Relaxed structures from a DFT study of a single Mo adatom on two layers of pseudomorphic Pd on Mo(110)

They can include metastable forms and reference structures, such as a clean host or a free molecule. Learned potentials proposed many of the starting structures, and made any amorphous part.

A clean slab (Mo48Pd32), relaxed in r2SCAN+rVV10 with the first 32 atoms held:
80
Lattice="10.8887 0 0 -3.6296 10.266 0 0 0 24.4" pbc="T T F"
Mo 0 0 2
Mo 2.722 0 2
Mo 5.444 0 2
Mo 8.167 0 2
Mo -0.907 2.567 2
Mo 1.815 2.567 2
Mo 4.537 2.567 2
Mo 7.259 2.567 2
Mo -1.815 5.133 2
Mo 0.907 5.133 2
Mo 3.63 5.133 2
Mo 6.352 5.133 2
Mo -2.722 7.7 2
Mo 0 7.7 2
Mo 2.722 7.7 2
Mo 5.444 7.7 2
Mo 0.907 1.283 4.223
Mo 3.63 1.283 4.223
Mo 6.352 1.283 4.223
Mo 9.074 1.283 4.223
Mo 0 3.85 4.223
Mo 2.722 3.85 4.223
Mo 5.444 3.85 4.223
Mo 8.167 3.85 4.223
Mo -0.907 6.416 4.223
Mo 1.815 6.416 4.223
Mo 4.537 6.416 4.223
Mo 7.259 6.416 4.223
Mo -1.815 8.983 4.223
Mo 0.907 8.983 4.223
Mo 3.63 8.983 4.223
Mo 6.352 8.983 4.223
Mo 2.708 0.011 6.428
Mo 5.43 0.011 6.428
Mo 8.152 0.011 6.428
Mo 10.874 0.011 6.428
Mo 1.8 2.577 6.428
Mo 4.522 2.577 6.428
Mo 7.245 2.577 6.428
Mo 9.967 2.577 6.428
Mo 0.893 5.144 6.428
Mo 3.615 5.144 6.428
Mo 6.337 5.144 6.428
Mo 9.059 5.144 6.428
Mo -0.015 7.71 6.428
Mo 2.708 7.71 6.428
Mo 5.43 7.71 6.428
Mo 8.152 7.71 6.428
Pd 1.295 1.009 8.534
Pd 4.017 1.009 8.534
Pd 6.739 1.009 8.534
Pd 9.461 1.009 8.534
Pd 0.387 3.576 8.534
Pd 3.11 3.576 8.534
Pd 5.832 3.576 8.534
Pd 8.554 3.576 8.534
Pd -0.52 6.142 8.534
Pd 2.202 6.142 8.534
Pd 4.925 6.142 8.534
Pd 7.647 6.142 8.534
Pd -1.427 8.709 8.534
Pd 1.295 8.709 8.534
Pd 4.017 8.709 8.534
Pd 6.739 8.709 8.534
Pd -0.762 2.464 10.728
Pd 1.96 2.464 10.728
Pd 4.682 2.464 10.728
Pd 7.404 2.464 10.728
Pd -1.669 5.03 10.728
Pd 1.053 5.03 10.728
Pd 3.775 5.03 10.728
Pd 6.497 5.03 10.728
Pd -2.577 7.597 10.728
Pd 0.145 7.597 10.728
Pd 2.867 7.597 10.728
Pd 5.59 7.597 10.728
Pd -3.484 10.163 10.728
Pd -0.762 10.163 10.728
Pd 1.96 10.163 10.728
Pd 4.682 10.163 10.728

A clean slab (Mo48Pd32), relaxed in PBEsol with the first 32 atoms held:
80
Lattice="10.8412 0 0 -3.6138 10.2212 0 0 0 24.2936" pbc="T T F"
Mo 0 0 1.991
Mo 2.711 0 1.991
Mo 5.421 0 1.991
Mo 8.131 0 1.991
Mo -0.903 2.555 1.991
Mo 1.807 2.555 1.991
Mo 4.517 2.555 1.991
Mo 7.228 2.555 1.991
Mo -1.807 5.111 1.991
Mo 0.904 5.111 1.991
Mo 3.614 5.111 1.991
Mo 6.324 5.111 1.991
Mo -2.71 7.666 1.991
Mo 0 7.666 1.991
Mo 2.71 7.666 1.991
Mo 5.421 7.666 1.991
Mo 0.904 1.278 4.204
Mo 3.614 1.278 4.204
Mo 6.324 1.278 4.204
Mo 9.034 1.278 4.204
Mo 0 3.833 4.204
Mo 2.71 3.833 4.204
Mo 5.421 3.833 4.204
Mo 8.131 3.833 4.204
Mo -0.903 6.388 4.204
Mo 1.807 6.388 4.204
Mo 4.517 6.388 4.204
Mo 7.228 6.388 4.204
Mo -1.807 8.944 4.204
Mo 0.904 8.944 4.204
Mo 3.614 8.944 4.204
Mo 6.324 8.944 4.204
Mo 2.693 0.013 6.402
Mo 5.403 0.013 6.402
Mo 8.114 0.013 6.402
Mo 10.824 0.013 6.402
Mo 1.789 2.568 6.402
Mo 4.5 2.568 6.402
Mo 7.21 2.568 6.402
Mo 9.92 2.568 6.402
Mo 0.886 5.123 6.402
Mo 3.596 5.123 6.402
Mo 6.307 5.123 6.402
Mo 9.017 5.123 6.402
Mo -0.018 7.678 6.402
Mo 2.693 7.678 6.402
Mo 5.403 7.678 6.402
Mo 8.113 7.678 6.402
Pd 1.305 0.994 8.5
Pd 4.016 0.994 8.5
Pd 6.726 0.994 8.5
Pd 9.436 0.994 8.5
Pd 0.402 3.549 8.5
Pd 3.112 3.549 8.5
Pd 5.823 3.549 8.5
Pd 8.533 3.549 8.5
Pd -0.501 6.104 8.5
Pd 2.209 6.104 8.5
Pd 4.919 6.104 8.5
Pd 7.629 6.104 8.5
Pd -1.405 8.66 8.5
Pd 1.305 8.66 8.5
Pd 4.016 8.66 8.5
Pd 6.726 8.66 8.5
Pd -0.743 2.442 10.681
Pd 1.967 2.442 10.681
Pd 4.677 2.442 10.681
Pd 7.388 2.442 10.681
Pd -1.647 4.997 10.681
Pd 1.064 4.997 10.681
Pd 3.774 4.997 10.681
Pd 6.484 4.997 10.681
Pd -2.55 7.553 10.681
Pd 0.16 7.553 10.681
Pd 2.871 7.553 10.681
Pd 5.581 7.553 10.681
Pd -3.453 10.108 10.681
Pd -0.743 10.108 10.681
Pd 1.967 10.108 10.681
Pd 4.677 10.108 10.681

A clean slab (Mo48Pd32), relaxed in RPBE with the first 32 atoms held:
80
Lattice="10.9981 0 0 -3.666 10.3691 0 0 0 24.6452" pbc="T T F"
Mo 0 0 2.02
Mo 2.75 0 2.02
Mo 5.499 0 2.02
Mo 8.249 0 2.02
Mo -0.916 2.592 2.02
Mo 1.833 2.592 2.02
Mo 4.583 2.592 2.02
Mo 7.332 2.592 2.02
Mo -1.833 5.185 2.02
Mo 0.917 5.185 2.02
Mo 3.666 5.185 2.02
Mo 6.416 5.185 2.02
Mo -2.749 7.777 2.02
Mo 0 7.777 2.02
Mo 2.75 7.777 2.02
Mo 5.499 7.777 2.02
Mo 0.917 1.296 4.265
Mo 3.666 1.296 4.265
Mo 6.416 1.296 4.265
Mo 9.165 1.296 4.265
Mo 0 3.889 4.265
Mo 2.75 3.889 4.265
Mo 5.499 3.889 4.265
Mo 8.249 3.889 4.265
Mo -0.917 6.481 4.265
Mo 1.833 6.481 4.265
Mo 4.583 6.481 4.265
Mo 7.332 6.481 4.265
Mo -1.833 9.073 4.265
Mo 0.917 9.073 4.265
Mo 3.666 9.073 4.265
Mo 6.416 9.073 4.265
Mo 2.732 0.012 6.491
Mo 5.482 0.012 6.491
Mo 8.231 0.012 6.491
Mo 10.981 0.012 6.491
Mo 1.816 2.605 6.491
Mo 4.565 2.605 6.491
Mo 7.315 2.605 6.491
Mo 10.064 2.605 6.491
Mo 0.899 5.197 6.491
Mo 3.649 5.197 6.491
Mo 6.398 5.197 6.491
Mo 9.148 5.197 6.491
Mo -0.017 7.789 6.491
Mo 2.732 7.789 6.491
Mo 5.482 7.789 6.491
Mo 8.231 7.789 6.491
Pd 1.326 1.007 8.638
Pd 4.075 1.007 8.638
Pd 6.825 1.007 8.638
Pd 9.574 1.007 8.638
Pd 0.409 3.599 8.638
Pd 3.159 3.599 8.638
Pd 5.908 3.599 8.638
Pd 8.658 3.599 8.638
Pd -0.507 6.191 8.638
Pd 2.242 6.191 8.638
Pd 4.992 6.191 8.638
Pd 7.741 6.191 8.638
Pd -1.424 8.784 8.638
Pd 1.326 8.784 8.638
Pd 4.075 8.784 8.638
Pd 6.825 8.784 8.638
Pd -0.742 2.469 10.904
Pd 2.007 2.469 10.904
Pd 4.757 2.469 10.904
Pd 7.506 2.469 10.904
Pd -1.659 5.061 10.904
Pd 1.091 5.061 10.904
Pd 3.841 5.061 10.904
Pd 6.59 5.061 10.904
Pd -2.575 7.654 10.904
Pd 0.174 7.654 10.904
Pd 2.924 7.654 10.904
Pd 5.673 7.654 10.904
Pd -3.492 10.246 10.904
Pd -0.742 10.246 10.904
Pd 2.007 10.246 10.904
Pd 4.757 10.246 10.904
